Relaxed surfaces of Cu5Ge2Se7 (C2)

Miller indices refer to the conventional cell with roughly a = 12.3 Å, b = 5.6 Å, c = 8.7 Å, beta = 98.4°. A slab's termination, or an adsorbate's site, needn't be the most stable one. Unless it was free, the lattice is the bulk crystal's, which may come from another functional.

A (20-1) slab (20 Cu, 8 Ge and 28 Se atoms), relaxed in r2SCAN:
56
Lattice="5.5739 0 0 0 19.9227 0 0 0 24.8597" pbc="T T F"
Se 1.696 2.049 7.23
Se 4.076 11.631 7.443
Cu 0.051 0.734 7.953
Se 4.323 15.639 8.07
Se 1.5 5.763 8.163
Cu 0.39 3.668 8.338
Cu 3.224 13.574 8.295
Se 1.42 9.619 8.881
Se 4.006 19.465 8.938
Cu 3.047 17.286 9.036
Cu 0.378 7.557 9.132
Ge 2.694 1.526 9.332
Ge 5.425 11.343 9.283
Se 1.364 13.348 9.728
Se 4.193 3.46 9.831
Ge 2.719 5.454 10.146
Ge 5.494 15.307 10.094
Se 1.304 17.238 10.529
Se 4.133 7.368 10.564
Cu 5.503 19.189 10.802
Cu 2.66 9.257 10.866
Se 1.369 1.115 11.291
Se 4.178 11.059 11.338
Cu 2.799 12.974 11.631
Cu 0.068 3.061 11.726
Se 4.133 14.899 12.037
Se 1.383 4.999 12.102
Cu 2.763 16.838 12.404
Cu 5.55 6.912 12.455
Se 1.346 8.851 12.823
Se 4.17 18.751 12.758
Cu 2.855 0.767 13.133
Cu 0.012 10.776 13.229
Se 1.391 12.691 13.522
Se 4.156 2.712 13.568
Cu 5.447 14.493 13.994
Cu 2.716 4.561 14.058
Se 4.091 6.512 14.331
Se 1.347 16.382 14.296
Ge 5.506 18.296 14.713
Ge 2.707 8.443 14.766
Se 1.406 0.367 15.029
Se 4.15 10.401 15.132
Ge 5.481 2.301 15.527
Ge 2.638 12.407 15.576
Cu 3.165 16.193 15.728
Cu 0.261 6.464 15.824
Se 1.219 4.285 15.922
Se 4.207 14.131 15.979
Cu 3.177 0.159 16.521
Cu 0.437 10.176 16.565
Se 4.286 17.987 16.697
Se 1.536 8.111 16.79
Cu 2.838 3.093 16.906
Se 1.289 12.119 17.417
Se 4.483 1.778 17.629

A (20-1) slab (10 Cu, 4 Ge and 14 Se atoms), relaxed in r2SCAN with the first 10 atoms held:
28
Lattice="5.5739 0 0 2.7869 9.9613 0 0 0 24.5017" pbc="T T F"
Se 4.227 7.289 10.495
Cu 2.831 9.175 10.917
Se 1.442 1.115 11.315
Cu 5.66 3.042 11.658
Se 1.402 4.977 12.072
Cu 5.582 6.894 12.43
Se 6.976 8.811 12.788
Cu 2.873 0.785 13.202
Se 4.229 2.712 13.545
Cu 2.831 4.614 13.943
Se 1.807 1.962 7.208
Cu 5.699 0.71 7.939
Se 1.652 5.668 8.046
Cu 6.057 3.605 8.278
Cu 5.94 7.326 8.969
Se 6.924 9.485 9.007
Ge 2.77 1.472 9.339
Se 4.265 3.426 9.759
Ge 2.763 5.401 10.112
Se 4.206 6.5 14.347
Ge 2.756 8.409 14.745
Se 1.405 0.424 15.09
Ge 5.502 2.445 15.575
Cu 6.022 6.228 15.785
Se 1.504 4.176 15.914
Cu 3.266 0.22 16.52
Se 7.079 8.078 16.712
Se 4.172 2.118 17.42

A (001) slab (20 Cu, 8 Ge and 28 Se atoms), relaxed in r2SCAN with the first 30 atoms held:
56
Lattice="6.7751 0 0 -2.1895 10.1609 0 0 0 31.4318" pbc="T T F"
Se -0.009 1.473 11.393
Se 2.284 6.554 11.393
Cu 4.487 0.938 11.989
Cu 0.005 6.019 11.989
Se 3.434 2.984 12.64
Se -1.049 8.064 12.64
Ge 1.174 2.556 13.302
Ge 3.466 7.637 13.302
Se 0.012 4.571 13.874
Se 2.305 9.652 13.874
Cu 4.555 4.011 14.488
Cu 0.072 9.092 14.488
Se 1.143 0.961 15.097
Se 3.436 6.042 15.097
Cu 5.653 0.498 15.716
Cu 1.17 5.578 15.716
Se 4.501 2.504 16.334
Se 0.019 7.584 16.334
Cu 2.238 1.999 16.944
Cu 4.531 7.079 16.944
Se 1.181 4.043 17.557
Se 3.474 9.124 17.557
Ge 5.677 3.581 18.13
Ge 1.195 8.662 18.13
Se 2.21 0.479 18.792
Se 4.502 5.559 18.792
Cu 2.272 4.996 19.443
Cu 4.564 10.076 19.443
Se 5.647 1.978 20.039
Se 1.165 7.059 20.039
Se 5.663 2.407 7.544
Se 1.302 7.055 7.618
Cu 6.255 0.339 8.108
Cu 3.79 1.737 8.806
Se 2.299 3.571 8.78
Cu -0.627 6.708 8.768
Se 4.57 8.465 8.89
Ge 2.261 8.09 9.423
Ge 0.1 3.124 9.465
Se 5.593 5.004 10.238
Se 1.117 10.089 10.179
Cu 3.306 4.43 10.721
Cu -1.158 9.559 10.739
Cu 3.385 1.368 20.694
Cu -1.076 6.417 20.724
Se 2.23 3.423 21.232
Se 4.662 8.525 21.216
Ge 2.376 8.251 21.946
Ge -0.005 2.966 22.016
Se 3.469 0.051 22.635
Se 5.487 4.911 22.579
Cu -1.038 10.08 22.604
Cu 3.042 5.015 22.681
Cu 0.578 5.957 23.263
Se -0.094 1.469 23.746
Se 2.505 6.9 23.91

A (112) slab (20 Cu, 8 Ge and 28 Se atoms), relaxed in r2SCAN with the first 28 atoms held:
56
Lattice="6.7751 0 0 -3.3088 13.7301 0 0 0 24.6021" pbc="T T F"
Se 1.131 1.999 10.275
Se 4.555 3.911 10.299
Se 1.138 5.889 10.289
Se 4.593 7.855 10.269
Se 1.139 9.81 10.274
Se -2.198 11.76 10.298
Se 1.244 13.719 10.316
Ge 2.314 7.856 11.005
Ge 2.293 0.073 11.099
Cu 5.674 1.95 11.104
Cu 2.289 3.941 11.071
Cu -1.125 5.88 11.08
Cu -1.092 9.782 11.134
Cu 2.298 11.72 11.098
Se 5.62 1.942 13.488
Se 2.3 3.908 13.468
Se -1.153 5.863 13.473
Se 2.284 7.813 13.497
Se -1.049 9.772 13.515
Se 2.305 11.782 13.474
Se -1.046 13.695 13.498
Ge 0.021 3.91 14.204
Cu 3.358 1.934 14.279
Cu 3.391 5.835 14.333
Cu 0.005 7.773 14.297
Ge 3.466 9.857 14.298
Cu 0.072 11.734 14.303
Cu 3.463 13.724 14.27
Se 3.444 5.904 7.048
Se 0.096 11.807 7.048
Se 0 0.02 7.08
Se 3.437 2.007 7.051
Se 0.04 3.934 7.107
Se 3.479 9.843 7.068
Se 0.091 7.871 7.263
Cu 4.623 7.848 7.836
Cu 1.178 9.842 7.849
Ge -2.16 11.8 7.792
Cu 4.52 0.039 7.881
Cu 1.189 1.956 7.851
Ge 4.551 3.95 7.878
Cu 1.175 5.896 7.871
Se 3.378 1.799 16.684
Se -0.012 3.92 16.652
Se 3.273 5.804 16.734
Se 0.073 7.744 16.705
Se 3.469 9.753 16.709
Se 0.071 11.801 16.702
Se 3.295 13.701 16.678
Cu 1.094 1.879 16.881
Cu 4.445 3.823 16.883
Cu 4.554 7.698 16.872
Cu 1.147 9.776 16.877
Cu -2.215 11.806 16.881
Ge 1.114 5.859 17.936
Ge 1.153 13.68 17.953

A (11-1) slab (15 Cu, 6 Ge and 21 Se atoms), relaxed in r2SCAN with the first 16 atoms held:
42
Lattice="6.7751 0 0 3.3631 9.7819 0 0 0 27.4176" pbc="T T F"
Se 4.474 5.508 11.367
Cu 2.194 6.285 11.56
Se 8.977 8.629 11.958
Cu 6.744 9.433 12.166
Se 3.327 1.988 12.635
Cu 1.065 2.763 12.796
Se 7.811 5.107 13.276
Cu 5.58 5.946 13.469
Se 5.623 8.28 13.939
Ge 3.363 9.065 14.007
Se 6.745 1.616 14.577
Cu 4.479 2.38 14.697
Se 4.49 4.725 15.192
Ge 2.211 5.447 15.333
Se 8.956 7.884 15.857
Cu 6.677 8.662 16.051
Se 4.328 6.571 7.485
Se 5.968 0.095 7.706
Cu 3.707 4.477 7.996
Cu 9.111 7.71 8.348
Se 3.313 2.44 8.848
Cu 7.402 9.709 8.873
Cu 1.378 3.678 9.427
Se 7.88 5.977 9.363
Ge 5.577 6.709 9.504
Cu 9.934 9.762 9.996
Se 5.559 9.011 10.119
Se 6.758 2.317 10.716
Ge 4.502 3.063 10.853
Se 3.324 1.251 16.424
Cu 1.06 1.951 16.699
Se 7.772 4.334 17.063
Cu 5.474 5.063 17.372
Se 5.414 7.444 17.75
Cu 3.069 8.382 18.151
Se 6.739 0.923 18.514
Ge 4.517 1.72 18.478
Cu 2.539 4.995 18.687
Ge 7.204 8.227 19.035
Se 4.531 3.954 19.253
Se 8.954 6.964 19.873
Se 3.352 0.434 20.146

A (111) slab (15 Cu, 6 Ge and 21 Se atoms), relaxed in r2SCAN with the first 14 atoms held:
42
Lattice="6.7751 0 0 1.1735 10.2932 0 0 0 26.5011" pbc="T T F"
Se 6.787 8.196 11.337
Cu 7.945 10.289 11.491
Se 3.434 6.298 12.001
Cu 4.555 8.407 12.141
Se 6.766 4.431 12.593
Ge 1.174 6.622 12.719
Se 3.329 2.569 13.176
Cu 4.487 4.641 13.366
Se 6.783 0.71 13.779
Cu 1.098 2.81 14.002
Se 4.501 9.14 14.409
Ge 4.503 0.94 14.478
Se 1.143 7.264 15.033
Cu 2.238 9.378 15.164
Se 1.195 0.23 6.817
Se 5.762 9.008 7.692
Cu 1.659 1.991 8.106
Cu 6.111 0.453 8.237
Se 2.336 7.101 8.232
Ge 3.503 9.153 8.431
Se 5.674 5.333 8.833
Cu 6.881 7.402 9.044
Se 2.276 3.56 9.592
Cu 3.494 5.677 9.677
Se 5.582 1.633 10.172
Ge 6.741 3.77 10.206
Se 3.426 9.992 10.737
Cu 3.295 1.819 10.872
Se 4.474 5.44 15.613
Cu 5.646 7.545 15.796
Se 1.099 3.617 16.24
Cu 2.278 5.699 16.468
Se 4.481 1.652 16.842
Cu 2.146 1.748 17.083
Ge 5.626 3.893 17.061
Se 2.298 10.013 17.476
Cu 6.778 10.054 17.67
Se 5.602 8.143 18.127
Se 2.28 6.273 18.749
Cu 6.74 6.21 18.846
Ge 3.315 8.416 19.065
Se 5.452 4.347 19.297

A (31-1) slab (20 Cu, 8 Ge and 28 Se atoms), relaxed in r2SCAN with the first 28 atoms held:
56
Lattice="10.3438 0 0 5.1376 8.9962 0 0 0 24.6125" pbc="T T F"
Cu 10.342 0.006 10.292
Cu 3.687 1.36 10.335
Cu 7.385 2.598 10.33
Ge 11.021 3.814 10.277
Ge 4.474 5.143 10.268
Cu 8.073 6.467 10.295
Cu 11.749 7.769 10.338
Se 8.12 0.457 11.072
Se 1.468 1.713 11.112
Se 5.177 3.03 11.146
Se 8.825 4.337 11.096
Se 12.523 5.618 11.118
Se 5.88 6.888 11.132
Se 9.527 8.196 11.082
Ge 8.178 0.457 13.466
Cu 1.433 1.782 13.493
Cu 5.109 3.084 13.536
Cu 8.84 4.317 13.49
Cu 12.529 5.671 13.533
Cu 5.883 6.909 13.528
Ge 9.52 8.125 13.475
Se 5.883 0.933 14.316
Se 9.585 2.202 14.33
Se 2.888 3.511 14.28
Se 6.618 4.768 14.27
Se 10.31 6.024 14.31
Se 14.019 7.341 14.344
Se 7.323 8.648 14.294
Ge 5.931 0.866 6.621
Ge 7.398 8.553 6.611
Cu 9.552 2.09 7.697
Cu 6.653 4.703 7.696
Cu 14.044 7.365 7.709
Cu 2.944 3.281 7.777
Cu 10.329 6.12 7.75
Se 0.164 0.005 7.888
Se 3.756 1.14 7.929
Se 7.302 2.504 7.909
Se 11.036 3.9 7.868
Se 4.366 5.138 7.855
Se 8.062 6.506 7.887
Se 11.811 7.865 7.929
Ge 2.898 3.435 16.686
Ge 6.665 4.745 16.683
Cu 10.289 6.095 16.732
Cu 13.935 7.441 16.743
Cu 7.298 8.622 16.733
Cu 5.874 0.922 16.796
Cu 9.6 2.223 16.764
Se 10.319 0.094 17.376
Se 11.743 7.798 17.423
Se 11.07 3.946 17.528
Se 4.388 5.215 17.511
Se 3.64 1.351 17.552
Se 7.36 2.651 17.551
Se 8.039 6.477 17.557

A (102) slab (30 Cu, 12 Ge and 42 Se atoms), relaxed in r2SCAN:
84
Lattice="5.5739 0 0 0 27.3329 0 0 0 24.0222" pbc="T T F"
Se 4.314 13.733 6.835
Se 4.218 21.473 6.798
Se 4.182 25.359 6.836
Se 4.203 9.865 6.881
Se 4.395 5.948 7.008
Se 4.181 17.676 7.063
Se 4.215 1.865 7.164
Ge 5.291 11.782 7.598
Cu 5.268 15.693 7.646
Cu 5.191 3.931 7.669
Cu 5.266 7.96 7.687
Cu 5.307 19.636 7.751
Cu 5.267 27.181 7.799
Ge 4.793 23.407 7.961
Cu 3.002 13.739 8.849
Cu 3.072 5.807 8.916
Cu 2.91 9.717 8.943
Ge 2.787 1.901 9.021
Se 1.565 11.764 9.03
Se 1.546 15.641 9.044
Ge 2.894 17.651 9.037
Cu 3.189 21.607 8.963
Cu 3.199 25.253 9.012
Se 1.502 3.947 9.073
Se 1.546 7.736 9.08
Se 1.606 19.69 9.134
Se 1.593 27.164 9.137
Se 1.342 23.428 9.188
Cu 0.084 11.687 10.92
Se 4.307 13.671 10.88
Cu 0.072 15.678 10.926
Se 4.29 1.938 11.036
Cu 0.15 3.908 11.027
Se 4.262 5.813 11.026
Ge 0.046 7.808 10.982
Se 4.227 9.768 10.973
Se 4.259 17.622 11.036
Cu 0.108 19.56 11.013
Cu 0.137 27.304 11.031
Se 4.223 21.478 11.108
Se 4.265 25.377 11.144
Ge 0.057 23.412 11.276
Ge 2.844 13.679 12.746
Se 1.478 11.714 12.878
Se 1.436 15.613 12.914
Ge 2.833 1.95 13.04
Se 1.475 3.945 12.996
Cu 2.937 5.85 12.995
Se 1.503 7.82 12.987
Cu 2.924 9.787 12.991
Cu 2.895 17.531 13.009
Se 1.472 19.469 12.986
Se 1.44 27.323 13.049
Cu 2.859 21.412 13.096
Se 1.52 23.42 13.142
Cu 2.871 25.404 13.102
Se 4.129 13.662 14.835
Se 4.333 2.022 14.942
Se 4.288 5.811 14.949
Se 4.38 9.927 14.886
Se 4.393 17.401 14.888
Ge 0 7.857 15.001
Cu 0.412 11.837 15.01
Ge 0.108 19.44 14.985
Se 4.333 21.45 14.979
Se 4.352 25.327 14.993
Cu 0.123 0.041 15.079
Cu 0.285 3.951 15.106
Cu 0.402 15.484 15.06
Cu 0.215 23.352 15.173
Ge 2.006 13.684 16.061
Cu 2.48 9.91 16.223
Cu 2.479 1.798 16.335
Cu 2.52 17.455 16.271
Cu 2.404 5.827 16.353
Cu 2.481 21.398 16.377
Ge 2.504 25.309 16.424
Se 1.428 7.893 16.858
Se 1.608 3.81 17.014
Se 1.394 19.415 16.959
Se 1.416 27.226 17.141
Se 1.395 11.732 17.187
Se 1.431 15.618 17.224
Se 1.527 23.358 17.187
